Relaxed point defects in In2O3 (Ia-3)

Each is one defect in a periodic cell, named by the atoms that it adds and removes. Nearby atoms may have rearranged, and its site needn't be the most stable one. Unless it was free, the lattice is the bulk crystal's, which may come from another functional.

Fe in place of one In atom (FeIn31O48, charge -1, atomic moments summing to 4 μB), loosely relaxed in r2SCAN:
80
Lattice="0 0 -10.1577 0 10.1577 0 10.1577 0 0" pbc="T T T"
In 2.519 2.862 -10.155
In 7.652 2.162 -10.14
O 8.79 8.855 -9.266
O 3.668 1.345 -9.195
O 6.513 3.73 -9.192
O 1.429 6.434 -9.199
O 9.263 1.365 -8.858
O 0.964 3.669 -8.814
O 6.054 6.513 -8.824
O 4.089 8.733 -8.824
O 1.301 9.264 -8.795
O 6.433 0.961 -8.73
O 3.734 4.108 -8.735
O 8.82 6.067 -8.736
In 5.085 2.539 -7.965
In 0.018 7.652 -7.998
In 7.994 10.137 -7.655
In 2.861 0.004 -7.64
In 2.193 5.086 -7.621
In 7.28 5.082 -7.627
In 0.003 2.52 -7.298
In 5.074 7.624 -7.284
O 1.344 0.965 -6.491
O 8.821 4.103 -6.515
O 3.737 6.05 -6.505
O 6.426 9.189 -6.517
O 4.107 1.425 -6.425
O 6.049 3.654 -6.422
O 0.967 6.514 -6.43
O 9.195 8.727 -6.437
O 8.732 1.336 -6.07
O 1.424 3.735 -6.051
O 6.502 6.419 -6.054
O 3.644 8.822 -6.058
In 5.077 0 -5.081
In 10.156 -0.001 -5.082
In 2.538 2.194 -5.074
In 7.623 2.877 -5.085
In 5.078 5.078 -5.082
In 10.156 5.079 -5.082
In 2.533 7.281 -5.077
In 7.617 7.962 -5.088
O 6.512 1.336 -4.105
O 3.653 3.738 -4.109
O 8.731 6.422 -4.111
O 1.423 8.821 -4.094
O 0.96 1.43 -3.726
O 9.189 3.643 -3.733
O 6.418 4.106 -3.657
O 4.105 6.503 -3.741
O 6.048 8.732 -3.738
O 8.81 9.192 -3.672
O 3.729 0.968 -3.645
O 1.335 6.054 -3.647
In 5.082 2.534 -2.879
In 10.152 7.638 -2.865
In 2.161 0.019 -2.508
In 2.876 5.075 -2.536
In 7.962 5.071 -2.542
In 7.294 10.153 -2.522
In 10.137 2.505 -2.165
In 5.071 7.618 -2.197
O 8.854 0.894 -1.368
O 1.335 4.09 -1.427
O 6.421 6.049 -1.428
O 3.723 9.196 -1.433
O 6.066 1.424 -1.339
O 4.102 3.644 -1.338
O 9.192 6.488 -1.349
O 0.893 8.791 -1.305
O 8.726 3.723 -0.964
O 3.642 6.427 -0.971
O 6.487 8.812 -0.967
O 1.365 1.302 -0.896
Fe -0.001 0.001 -0.002
In 5.077 0 -0.003
In 5.078 5.078 -0.002
In 10.156 5.078 -0.002
In 7.637 7.295 -0.007
In 2.504 7.995 -0.023

Fe in place of one In atom (FeIn31O48, charge +1, atomic moments summing to 3.9 μB), loosely relaxed in r2SCAN:
80
Lattice="0 0 -10.1577 0 10.1577 0 10.1577 0 0" pbc="T T T"
In 5.06 0.04 -10.138
In 7.623 7.291 -10.149
In 2.569 7.989 -10.138
O 6.49 3.743 -9.186
O 1.417 6.49 -9.169
O 8.818 8.822 -9.184
O 3.562 1.306 -9.135
O 9.198 1.427 -8.826
O 0.964 3.688 -8.827
O 6.008 6.55 -8.822
O 6.427 0.979 -8.736
O 3.731 4.104 -8.738
O 8.798 6.056 -8.729
O 4.014 8.892 -8.693
O 1.48 9.32 -8.606
In 5.05 2.519 -7.975
In 10.156 7.603 -7.931
In 7.974 -0.001 -7.621
In 2.197 5.078 -7.62
In 7.25 5.078 -7.62
Fe 2.828 10.153 -7.622
In 10.157 2.553 -7.311
In 5.05 7.638 -7.264
O 1.486 0.83 -6.641
O 4.019 1.269 -6.544
O 8.798 4.101 -6.513
O 3.732 6.053 -6.502
O 6.427 9.178 -6.505
O 6.01 3.608 -6.418
O 0.963 6.467 -6.415
O 9.197 8.729 -6.415
O 8.821 1.333 -6.059
O 1.418 3.664 -6.073
O 6.491 6.413 -6.054
O 3.563 8.851 -6.107
In 2.573 2.167 -5.105
In 7.625 2.865 -5.091
In 5.08 5.077 -5.076
In 10.153 5.055 -5.077
In 2.53 7.269 -5.081
In 7.616 7.944 -5.069
In 0.016 10.118 -5.074
In 5.061 10.12 -5.103
O 6.496 1.324 -4.149
O 3.654 3.723 -4.133
O 8.737 6.411 -4.108
O 1.429 8.805 -4.079
O 0.988 1.412 -3.799
O 3.75 0.955 -3.685
O 9.186 3.641 -3.748
O 6.426 4.103 -3.664
O 1.337 6.036 -3.659
O 4.106 6.505 -3.734
O 6.039 8.724 -3.736
O 8.817 9.177 -3.646
In 5.086 2.541 -2.898
In 0.005 7.61 -2.864
In 2.212 0 -2.542
In 7.266 -0.001 -2.542
In 2.882 5.078 -2.542
In 7.958 5.078 -2.542
In 0.005 2.545 -2.221
In 5.085 7.616 -2.185
O 8.816 0.979 -1.438
O 1.337 4.119 -1.425
O 6.425 6.054 -1.419
O 3.749 9.202 -1.397
O 6.04 1.431 -1.347
O 4.106 3.651 -1.35
O 9.186 6.516 -1.336
O 0.986 8.744 -1.289
O 1.429 1.352 -1.005
O 8.737 3.745 -0.977
O 3.653 6.434 -0.951
O 6.494 8.834 -0.933
In 0.015 0.037 -0.01
In 7.617 2.213 -0.014
In 2.53 2.887 -0.003
In 5.079 5.079 -0.007
In 10.152 5.1 -0.007

Fe in place of one In atom (FeIn31O48, charge +3, atomic moments summing to 2 μB), loosely relaxed in r2SCAN:
80
Lattice="0 0 -10.1577 0 10.1577 0 10.1577 0 0" pbc="T T T"
In 7.638 2.169 -10.132
In 2.53 2.882 -10.113
O 8.903 8.933 -9.401
O 3.69 1.36 -9.207
O 6.528 3.737 -9.181
O 1.419 6.487 -9.198
O 9.401 1.253 -8.937
O 1.22 9.404 -8.907
O 0.953 3.692 -8.8
O 8.809 6.132 -8.759
O 6.049 6.535 -8.838
O 4.021 8.755 -8.814
O 6.485 0.963 -8.74
O 3.734 4.124 -8.724
In 5.099 2.558 -7.954
In 0.027 7.64 -7.991
In 2.881 0.047 -7.629
In 2.204 5.1 -7.602
In 7.286 5.11 -7.625
In 7.986 10.127 -7.644
In 0.045 2.531 -7.279
In 5.046 7.622 -7.289
O 1.359 0.954 -6.468
O 8.834 4.108 -6.536
O 3.732 6.06 -6.487
O 9.193 8.736 -6.488
O 6.419 9.178 -6.531
O 4.123 1.436 -6.424
O 6.061 3.673 -6.427
O 0.977 6.529 -6.424
O 8.755 1.346 -6.137
O 6.484 6.424 -6.063
O 3.623 8.835 -6.053
O 1.434 3.735 -6.035
In 5.078 0 -5.081
In 2.557 2.205 -5.06
In 7.622 2.87 -5.112
In 5.078 5.078 -5.081
In 10.156 5.08 -5.081
In 2.533 7.286 -5.051
In 7.597 7.952 -5.101
In 10.156 10.157 -5.082
O 6.533 1.322 -4.11
O 3.672 3.733 -4.099
O 8.721 6.422 -4.127
O 1.4 8.81 -4.031
O 0.962 1.42 -3.673
O 9.177 3.629 -3.74
O 6.423 4.096 -3.675
O 4.094 6.484 -3.736
O 6.032 8.722 -3.738
O 8.796 9.203 -3.694
O 3.735 0.979 -3.631
O 1.321 6.05 -3.625
In 5.109 2.534 -2.874
In 10.11 7.628 -2.883
In 7.951 5.058 -2.561
In 2.167 0.025 -2.521
In 2.869 5.047 -2.537
In 7.275 10.111 -2.533
In 10.125 2.516 -2.172
In 5.058 7.599 -2.208
O 1.345 4.022 -1.404
O 6.421 6.034 -1.439
O 9.203 6.465 -1.363
O 3.673 9.195 -1.425
O 8.933 0.758 -1.257
O 6.13 1.401 -1.35
O 4.106 3.623 -1.325
O 0.762 8.901 -1.229
O 8.735 3.672 -0.965
O 3.627 6.42 -0.982
O 6.465 8.798 -0.956
O 1.25 1.222 -0.755
Fe 0.001 0.004 0.001
In 5.077 -0.001 -0.003
In 5.078 5.079 -0.003
In 10.156 5.078 -0.003
In 7.626 7.277 -0.05
In 2.515 7.988 -0.035

Fe in place of one In atom (FeIn31O48, charge -3, atomic moments summing to 3.9 μB), loosely relaxed in r2SCAN:
80
Lattice="0 0 -10.1577 0 10.1577 0 10.1577 0 0" pbc="T T T"
In 7.637 7.302 -10.151
In 7.646 2.172 -10.144
O 3.653 1.337 -9.191
O 6.506 3.733 -9.193
O 1.432 6.416 -9.199
O 8.747 8.829 -9.193
O 9.184 1.408 -8.822
O 0.967 3.656 -8.822
O 6.053 6.508 -8.821
O 4.107 8.729 -8.83
O 1.323 9.201 -8.764
O 6.408 0.962 -8.726
O 3.736 4.104 -8.736
O 8.826 6.047 -8.73
In 5.079 2.536 -7.964
In 0.011 7.649 -7.988
In 2.195 5.082 -7.626
In 7.28 5.076 -7.626
In 2.853 10.149 -7.642
In 7.984 10.147 -7.648
In 10.145 2.52 -7.303
In 5.078 7.625 -7.284
O 1.336 0.968 -6.507
O 8.817 4.104 -6.509
O 3.741 6.049 -6.511
O 6.425 9.189 -6.509
O 4.102 1.423 -6.424
O 6.049 3.648 -6.417
O 0.966 6.507 -6.43
O 9.194 8.723 -6.415
O 1.422 3.737 -6.057
O 6.507 6.416 -6.052
O 3.648 8.821 -6.059
O 8.728 1.331 -6.042
In 5.078 0 -5.082
In 10.156 0 -5.082
In 2.534 2.195 -5.081
In 7.624 2.875 -5.077
In 5.078 5.078 -5.081
In 10.156 5.078 -5.081
In 2.532 7.282 -5.086
In 7.622 7.962 -5.082
O 6.507 1.336 -4.104
O 3.648 3.741 -4.111
O 8.733 6.42 -4.106
O 1.426 8.826 -4.12
O 3.731 0.968 -3.654
O 0.961 1.434 -3.748
O 9.19 3.65 -3.733
O 6.414 4.108 -3.651
O 1.338 6.053 -3.654
O 4.106 6.509 -3.746
O 6.053 8.734 -3.739
O 8.819 9.189 -3.656
In 5.077 2.532 -2.878
In 0.01 7.637 -2.86
In 2.172 0.01 -2.515
In 7.302 0.008 -2.521
In 2.876 5.081 -2.536
In 7.961 5.075 -2.536
In 10.144 2.508 -2.174
In 5.076 7.621 -2.198
O 8.832 0.956 -1.399
O 1.33 4.11 -1.432
O 6.419 6.053 -1.427
O 3.747 9.195 -1.437
O 6.048 1.428 -1.333
O 4.102 3.649 -1.341
O 9.188 6.501 -1.341
O 0.97 8.749 -1.342
O 1.409 1.328 -0.97
O 8.724 3.741 -0.963
O 3.649 6.424 -0.97
O 6.502 8.82 -0.972
In 5.078 0 -0.002
Fe 10.157 0 -0.002
In 2.518 2.855 -0.011
In 5.077 5.078 -0.003
In 10.156 5.079 -0.002
In 2.509 7.985 -0.02

Fe in place of one In atom (FeIn31O48, atomic moments summing to 4.8 μB), relaxed in r2SCAN:
80
Lattice="0 0 -10.1577 0 10.1577 0 10.1577 0 0" pbc="T T T"
In 7.622 7.28 -10.155
In 0.028 0.014 -10.139
In 5.059 0.006 -10.136
In 2.535 2.867 -10.141
In 2.556 7.987 -10.132
O 6.493 3.732 -9.186
O 1.427 6.442 -9.187
O 8.761 8.821 -9.19
O 3.572 1.279 -9.103
O 9.189 1.428 -8.817
O 0.965 3.664 -8.818
O 6.037 6.512 -8.822
O 4.077 8.789 -8.777
O 6.417 0.972 -8.734
O 3.735 4.095 -8.732
O 8.816 6.058 -8.73
O 1.41 9.255 -8.67
In 5.061 2.52 -7.952
In 0.025 7.637 -7.96
Fe 2.875 -0.001 -7.622
In 7.964 -0.001 -7.621
In 2.193 5.078 -7.621
In 7.27 5.078 -7.621
In 0.024 2.52 -7.28
In 5.06 7.637 -7.29
O 1.41 0.902 -6.572
O 4.077 1.368 -6.465
O 8.816 4.099 -6.511
O 3.735 6.061 -6.509
O 6.417 9.184 -6.507
O 6.037 3.644 -6.418
O 0.965 6.492 -6.423
O 9.189 8.729 -6.424
O 8.761 1.334 -6.051
O 1.428 3.714 -6.054
O 6.493 6.424 -6.055
O 3.572 8.878 -6.139
In 2.556 2.168 -5.109
In 7.622 2.876 -5.086
In -0.001 5.071 -5.083
In 5.076 5.082 -5.081
In 2.535 7.291 -5.101
In 7.616 7.961 -5.08
In 0.028 10.142 -5.102
In 5.059 10.15 -5.107
O 6.499 1.336 -4.124
O 3.652 3.731 -4.12
O 8.731 6.418 -4.113
O 1.431 8.811 -4.099
O 0.976 1.421 -3.762
O 3.741 0.958 -3.666
O 9.187 3.651 -3.741
O 6.42 4.108 -3.657
O 1.34 6.047 -3.663
O 4.102 6.515 -3.746
O 6.034 8.734 -3.746
O 8.82 9.189 -3.659
In 5.076 2.535 -2.891
In 0.002 7.619 -2.878
In 2.199 -0.001 -2.542
In 7.271 0 -2.542
In 2.877 5.078 -2.542
In 7.962 5.078 -2.541
In 0.001 2.537 -2.206
In 5.076 7.621 -2.193
O 8.82 0.967 -1.423
O 1.339 4.109 -1.421
O 6.419 6.048 -1.428
O 3.74 9.198 -1.419
O 6.035 1.422 -1.338
O 4.102 3.642 -1.339
O 9.188 6.507 -1.342
O 0.975 8.735 -1.321
O 1.431 1.346 -0.984
O 8.732 3.738 -0.971
O 3.652 6.425 -0.964
O 6.499 8.82 -0.959
In 7.616 2.196 -0.004
In -0.001 5.085 0
In 5.076 5.074 -0.003

Fe in place of one In atom (FeIn31O48, charge +2, atomic moments summing to 2.9 μB), loosely relaxed in r2SCAN:
80
Lattice="0 0 -10.1577 0 10.1577 0 10.1577 0 0" pbc="T T T"
In 7.634 2.173 -10.134
In 2.536 2.888 -10.115
O 8.905 8.933 -9.403
O 3.687 1.357 -9.211
O 6.528 3.738 -9.188
O 1.416 6.486 -9.197
O 9.395 1.255 -8.932
O 1.224 9.4 -8.906
O 0.949 3.689 -8.803
O 8.807 6.131 -8.758
O 6.046 6.536 -8.837
O 4.025 8.755 -8.812
O 6.484 0.963 -8.742
O 3.732 4.121 -8.723
In 5.097 2.562 -7.954
In 0.025 7.635 -7.987
In 2.887 0.045 -7.623
In 2.204 5.098 -7.597
In 7.276 5.107 -7.621
In 7.983 10.132 -7.638
In 0.043 2.537 -7.272
In 5.049 7.619 -7.28
O 1.356 0.95 -6.471
O 8.833 4.111 -6.539
O 3.732 6.059 -6.494
O 9.192 8.74 -6.49
O 6.418 9.185 -6.532
O 4.12 1.437 -6.427
O 6.058 3.666 -6.427
O 0.971 6.529 -6.422
O 8.754 1.349 -6.132
O 6.489 6.424 -6.062
O 3.621 8.834 -6.05
O 1.436 3.733 -6.038
In 5.078 0 -5.081
In 10.156 -0.001 -5.081
In 2.562 2.205 -5.061
In 7.617 2.88 -5.109
In 5.077 5.078 -5.082
In 10.156 5.079 -5.082
In 2.538 7.277 -5.054
In 7.593 7.952 -5.101
O 6.535 1.323 -4.113
O 3.666 3.733 -4.101
O 8.719 6.424 -4.125
O 1.401 8.808 -4.031
O 0.963 1.417 -3.672
O 9.184 3.628 -3.741
O 6.423 4.098 -3.669
O 4.097 6.49 -3.736
O 6.035 8.72 -3.736
O 8.799 9.208 -3.691
O 3.737 0.972 -3.63
O 1.322 6.047 -3.624
In 5.106 2.539 -2.882
In 10.112 7.62 -2.89
In 7.951 5.059 -2.566
In 2.172 0.023 -2.526
In 2.879 5.05 -2.542
In 7.269 10.112 -2.539
In 10.13 2.522 -2.176
In 5.059 7.594 -2.208
O 6.13 1.403 -1.351
O 1.348 4.025 -1.405
O 6.423 6.035 -1.44
O 9.207 6.468 -1.36
O 3.672 9.194 -1.421
O 8.931 0.759 -1.257
O 4.109 3.621 -1.326
O 0.762 8.902 -1.231
O 8.739 3.671 -0.966
O 3.627 6.419 -0.975
O 6.469 8.8 -0.952
O 1.25 1.224 -0.758
Fe -0.001 0.001 -0.002
In 5.078 0 -0.003
In 5.078 5.078 -0.003
In 10.156 5.078 -0.002
In 7.62 7.27 -0.048
In 2.521 7.984 -0.03

Ta in place of one In atom (In31O48Ta, charge +2), loosely relaxed in r2SCAN:
80
Lattice="0 0 -10.1577 0 10.1577 0 10.1577 0 0" pbc="T T T"
O 6.505 3.733 -9.181
O 1.421 6.479 -9.17
O 8.781 8.814 -9.183
O 3.511 1.219 -9.046
O 9.181 1.417 -8.823
O 0.967 3.679 -8.819
O 6.037 6.508 -8.843
O 4.044 8.792 -8.754
O 6.379 0.97 -8.731
O 3.737 4.053 -8.731
O 8.808 6.043 -8.738
O 1.427 9.296 -8.634
In 5.108 2.562 -7.941
In 10.124 7.587 -7.938
Ta 2.879 -0.001 -7.621
In 7.957 -0.001 -7.621
In 2.203 5.078 -7.621
In 7.277 5.078 -7.621
In 10.126 2.569 -7.303
In 5.108 7.593 -7.302
O 1.427 0.864 -6.608
O 4.046 1.363 -6.489
O 8.808 4.113 -6.503
O 3.737 6.104 -6.51
O 6.378 9.186 -6.51
O 6.036 3.648 -6.398
O 0.967 6.477 -6.423
O 9.181 8.739 -6.418
O 3.508 8.938 -6.197
O 8.782 1.341 -6.058
O 1.423 3.678 -6.071
O 6.506 6.423 -6.06
In 5.108 0.017 -5.069
In 7.636 2.888 -5.072
In 5.093 5.102 -5.064
In 10.155 5.064 -5.074
In 2.51 7.259 -5.08
In 7.618 7.948 -5.068
In 10.137 10.142 -5.055
In 2.548 2.221 -5.042
O 6.516 1.347 -4.118
O 3.669 3.752 -4.111
O 8.737 6.415 -4.113
O 1.442 8.816 -4.113
O 0.982 1.412 -3.77
O 4.095 6.534 -3.755
O 3.75 0.963 -3.688
O 9.198 3.647 -3.742
O 6.427 4.115 -3.653
O 1.336 6.039 -3.656
O 6.033 8.736 -3.749
O 8.814 9.174 -3.642
In 5.097 2.553 -2.883
In 0.004 7.609 -2.877
In 2.212 -0.001 -2.542
In 7.277 -0.001 -2.541
In 2.877 5.078 -2.542
In 7.971 5.078 -2.542
In 0.003 2.547 -2.207
In 5.096 7.603 -2.2
O 8.815 0.982 -1.441
O 1.336 4.117 -1.428
O 6.427 6.042 -1.431
O 3.75 9.194 -1.396
O 6.033 1.42 -1.334
O 4.095 3.623 -1.329
O 9.199 6.511 -1.342
O 0.981 8.744 -1.314
O 1.442 1.34 -0.971
O 8.738 3.741 -0.972
O 3.669 6.404 -0.973
O 6.515 8.81 -0.965
In 10.137 0.014 -0.028
In 7.619 2.209 -0.016
In 2.511 2.898 -0.004
In 5.094 5.054 -0.02
In 10.155 5.092 -0.01
In 7.635 7.268 -0.011
In 2.548 7.935 -0.042
In 5.107 10.141 -0.014

V in place of one In atom (In31O48V, charge +2), loosely relaxed in r2SCAN:
80
Lattice="0 0 -10.1577 0 10.1577 0 10.1577 0 0" pbc="T T T"
In 2.503 2.884 -10.142
In 5.1 10.116 -10.135
O 6.49 3.718 -9.168
O 1.425 6.491 -9.168
O 8.809 8.815 -9.181
O 3.416 1.14 -8.928
O 6.037 6.5 -8.85
O 9.189 1.416 -8.824
O 0.962 3.691 -8.82
O 4.048 8.8 -8.769
O 6.383 0.97 -8.726
O 3.732 4.024 -8.722
O 8.809 6.045 -8.736
O 1.489 9.319 -8.579
In 5.093 2.532 -7.904
In 10.133 7.583 -7.93
V 2.794 0 -7.621
In 7.966 -0.001 -7.62
In 2.205 5.078 -7.621
In 7.268 5.078 -7.621
In 10.133 2.573 -7.31
In 5.092 7.624 -7.339
O 1.489 0.839 -6.662
O 4.048 1.355 -6.474
O 8.808 4.112 -6.505
O 3.733 6.133 -6.519
O 6.381 9.186 -6.515
O 6.036 3.655 -6.391
O 0.962 6.464 -6.421
O 9.188 8.741 -6.417
O 3.414 9.017 -6.315
O 8.81 1.341 -6.06
O 1.426 3.665 -6.073
O 6.491 6.437 -6.073
In 5.101 0.04 -5.106
In 2.583 2.208 -5.068
In 7.638 2.888 -5.073
In 5.093 5.114 -5.064
In 10.155 5.058 -5.071
In 2.502 7.273 -5.1
In 7.61 7.95 -5.069
In 10.155 10.136 -5.06
O 6.524 1.349 -4.118
O 3.671 3.758 -4.109
O 8.735 6.417 -4.113
O 1.454 8.818 -4.112
O 0.998 1.412 -3.787
O 4.086 6.549 -3.765
O 6.018 8.75 -3.765
O 3.761 0.961 -3.68
O 9.199 3.645 -3.741
O 6.424 4.116 -3.651
O 1.335 6.045 -3.661
O 8.819 9.175 -3.644
In 5.097 2.549 -2.878
In 0.007 7.612 -2.871
In 2.228 -0.001 -2.542
In 2.873 5.078 -2.542
In 7.969 5.078 -2.542
In 7.271 10.157 -2.541
In 0.006 2.544 -2.213
In 5.097 7.607 -2.205
O 8.819 0.981 -1.439
O 1.335 4.111 -1.424
O 6.425 6.041 -1.434
O 3.76 9.196 -1.404
O 6.018 1.406 -1.318
O 4.086 3.608 -1.319
O 9.199 6.512 -1.343
O 0.998 8.744 -1.297
O 1.454 1.339 -0.971
O 8.735 3.74 -0.971
O 3.671 6.398 -0.975
O 6.524 8.807 -0.964
In 10.155 0.021 -0.023
In 7.61 2.207 -0.015
In 5.093 5.042 -0.019
In 10.155 5.097 -0.013
In 7.637 7.267 -0.01
In 2.584 7.948 -0.015

V in place of one In atom (In31O48V, atomic moments summing to 1.8 μB), loosely relaxed in r2SCAN:
80
Lattice="0 0 -10.1577 0 10.1577 0 10.1577 0 0" pbc="T T T"
In 0.009 5.083 -10.156
In 7.633 7.28 -10.153
In 0.035 0.011 -10.139
In 5.075 0.002 -10.136
In 2.546 2.862 -10.133
In 2.566 7.98 -10.135
O 6.503 3.733 -9.18
O 1.434 6.439 -9.182
O 8.774 8.821 -9.186
O 3.582 1.265 -9.088
O 9.201 1.426 -8.815
O 0.975 3.661 -8.814
O 6.044 6.514 -8.824
O 4.081 8.8 -8.773
O 6.428 0.973 -8.731
O 3.745 4.087 -8.725
O 8.822 6.055 -8.73
O 1.422 9.242 -8.672
In 0.03 7.631 -7.958
In 5.073 2.516 -7.94
In 7.973 -0.001 -7.617
In 2.204 5.078 -7.617
In 7.28 5.077 -7.617
V 2.881 10.149 -7.624
In 0.031 2.522 -7.274
In 5.073 7.637 -7.294
O 1.414 0.921 -6.555
O 4.081 1.355 -6.464
O 8.823 4.101 -6.505
O 3.745 6.066 -6.508
O 6.427 9.18 -6.505
O 6.044 3.641 -6.411
O 0.976 6.495 -6.419
O 9.2 8.728 -6.42
O 3.582 8.887 -6.15
O 1.437 3.721 -6.051
O 6.504 6.421 -6.054
O 8.768 1.333 -6.049
In 2.563 2.17 -5.104
In 7.632 2.875 -5.081
In 0.009 5.072 -5.078
In 5.087 5.083 -5.076
In 2.547 7.293 -5.101
In 7.627 7.957 -5.077
In 0.036 10.146 -5.097
In 5.074 10.152 -5.102
O 6.512 1.335 -4.117
O 3.662 3.733 -4.115
O 8.74 6.416 -4.108
O 1.445 8.811 -4.098
O 0.985 1.418 -3.753
O 3.753 0.961 -3.661
O 9.198 3.649 -3.738
O 6.428 4.108 -3.651
O 1.349 6.049 -3.658
O 4.109 6.517 -3.746
O 6.045 8.732 -3.745
O 8.831 9.186 -3.656
In 5.087 2.536 -2.885
In 0.014 7.619 -2.875
In 2.212 -0.001 -2.538
In 2.883 5.076 -2.539
In 7.97 5.077 -2.539
In 7.285 10.156 -2.539
In 0.013 2.536 -2.202
In 5.089 7.618 -2.192
O 8.83 0.969 -1.421
O 1.349 4.106 -1.417
O 6.429 6.047 -1.426
O 3.753 9.192 -1.42
O 6.045 1.421 -1.332
O 4.109 3.636 -1.331
O 9.2 6.508 -1.339
O 0.986 8.737 -1.318
O 1.445 1.343 -0.975
O 8.74 3.74 -0.968
O 3.664 6.419 -0.963
O 6.514 8.819 -0.958
In 7.627 2.198 0
In 5.087 5.07 -0.001

V in place of one In atom (In31O48V, charge +1, atomic moments summing to 0.9 μB), loosely relaxed in r2SCAN:
80
Lattice="0 0 -10.1577 0 10.1577 0 10.1577 0 0" pbc="T T T"
In 0.023 0.018 -10.152
In 2.511 2.87 -10.133
In 2.57 7.971 -10.146
In 5.081 10.14 -10.135
O 6.491 3.723 -9.175
O 1.427 6.457 -9.18
O 8.787 8.819 -9.187
O 3.448 1.182 -8.992
O 9.189 1.422 -8.817
O 0.961 3.674 -8.816
O 6.036 6.502 -8.84
O 4.078 8.811 -8.764
O 6.397 0.974 -8.731
O 3.735 4.046 -8.723
O 8.813 6.056 -8.731
O 1.469 9.279 -8.643
In 0.011 7.618 -7.952
In 5.082 2.524 -7.921
In 7.965 -0.001 -7.621
In 2.199 5.078 -7.621
In 7.273 5.078 -7.621
V 2.849 10.155 -7.621
In 0.011 2.537 -7.288
In 5.081 7.632 -7.321
O 1.467 0.882 -6.595
O 4.08 1.346 -6.478
O 8.813 4.101 -6.51
O 3.735 6.111 -6.517
O 6.395 9.182 -6.511
O 6.036 3.654 -6.401
O 0.961 6.482 -6.425
O 9.188 8.735 -6.425
O 3.447 8.974 -6.253
O 8.786 1.337 -6.054
O 1.429 3.701 -6.061
O 6.491 6.432 -6.065
In 5.083 0.018 -5.107
In 2.57 2.183 -5.098
In 7.631 2.882 -5.079
In 5.083 5.103 -5.071
In 10.154 5.066 -5.079
In 2.51 7.286 -5.107
In 7.616 7.956 -5.076
In 0.023 10.139 -5.091
O 6.513 1.344 -4.117
O 3.661 3.744 -4.116
O 8.732 6.418 -4.114
O 1.445 8.814 -4.103
O 0.987 1.415 -3.771
O 4.087 6.539 -3.76
O 6.022 8.742 -3.76
O 3.752 0.957 -3.676
O 9.191 3.649 -3.74
O 6.419 4.113 -3.653
O 1.335 6.047 -3.662
O 8.821 9.184 -3.657
In 5.084 2.542 -2.885
In 0.003 7.617 -2.873
In 2.213 0 -2.542
In 7.275 -0.001 -2.542
In 2.87 5.077 -2.542
In 7.964 5.078 -2.542
In 0.004 2.539 -2.211
In 5.085 7.614 -2.198
O 8.82 0.972 -1.426
O 1.335 4.109 -1.421
O 6.42 6.043 -1.431
O 3.751 9.198 -1.409
O 6.022 1.414 -1.324
O 4.087 3.617 -1.323
O 9.192 6.508 -1.343
O 0.985 8.74 -1.311
O 1.444 1.343 -0.979
O 8.733 3.739 -0.971
O 3.661 6.411 -0.969
O 6.513 8.812 -0.965
In 7.616 2.201 -0.008
In 5.084 5.053 -0.013
In 10.154 5.09 -0.004
In 7.631 7.274 -0.004

W in place of one In atom (In31O48W, charge +3), loosely relaxed in r2SCAN:
80
Lattice="0 0 -10.1577 0 10.1577 0 10.1577 0 0" pbc="T T T"
O 6.506 3.73 -9.174
O 1.421 6.508 -9.157
O 8.806 8.811 -9.177
O 3.438 1.166 -8.983
O 6.033 6.507 -8.855
O 9.179 1.413 -8.829
O 0.963 3.698 -8.824
O 6.363 0.969 -8.727
O 3.734 4.02 -8.728
O 8.802 6.035 -8.741
O 4.027 8.82 -8.731
O 1.467 9.329 -8.59
In 5.123 2.568 -7.924
In 10.096 7.556 -7.916
W 2.852 0.001 -7.62
In 7.96 -0.001 -7.62
In 2.208 5.078 -7.621
In 7.272 5.078 -7.621
In 10.097 2.6 -7.325
In 5.123 7.588 -7.319
O 1.468 0.83 -6.652
O 4.029 1.335 -6.512
O 8.802 4.121 -6.501
O 3.734 6.136 -6.514
O 6.362 9.187 -6.514
O 6.032 3.648 -6.385
O 0.962 6.458 -6.417
O 9.179 8.743 -6.411
O 3.435 8.991 -6.26
O 8.806 1.344 -6.065
O 1.422 3.649 -6.083
O 6.507 6.426 -6.067
In 5.133 0.037 -5.068
In 7.643 2.893 -5.067
In 5.102 5.115 -5.057
In 10.153 5.054 -5.066
In 2.491 7.239 -5.07
In 7.616 7.939 -5.06
In 2.56 2.237 -5.024
In 10.119 10.137 -5.03
O 6.53 1.353 -4.116
O 3.678 3.762 -4.11
O 8.74 6.412 -4.112
O 1.451 8.817 -4.118
O 0.992 1.406 -3.78
O 4.091 6.544 -3.758
O 6.028 8.741 -3.755
O 3.76 0.962 -3.701
O 9.203 3.641 -3.743
O 6.43 4.118 -3.652
O 1.332 6.032 -3.65
O 8.813 9.165 -3.631
In 5.109 2.56 -2.879
In 0.005 7.604 -2.873
In 2.226 -0.001 -2.542
In 7.277 -0.001 -2.541
In 2.88 5.078 -2.542
In 7.975 5.078 -2.542
In 0.005 2.552 -2.212
In 5.108 7.596 -2.204
O 8.814 0.991 -1.452
O 1.332 4.123 -1.434
O 6.43 6.038 -1.433
O 3.76 9.194 -1.384
O 6.028 1.415 -1.328
O 4.09 3.613 -1.326
O 9.203 6.516 -1.341
O 0.992 8.749 -1.304
O 1.452 1.339 -0.965
O 8.74 3.744 -0.973
O 3.679 6.394 -0.974
O 6.529 8.804 -0.966
In 10.119 0.019 -0.053
In 2.561 7.919 -0.06
In 7.616 2.217 -0.024
In 2.492 2.918 -0.014
In 5.103 5.041 -0.027
In 10.153 5.102 -0.018
In 7.643 7.263 -0.016
In 5.133 10.12 -0.015
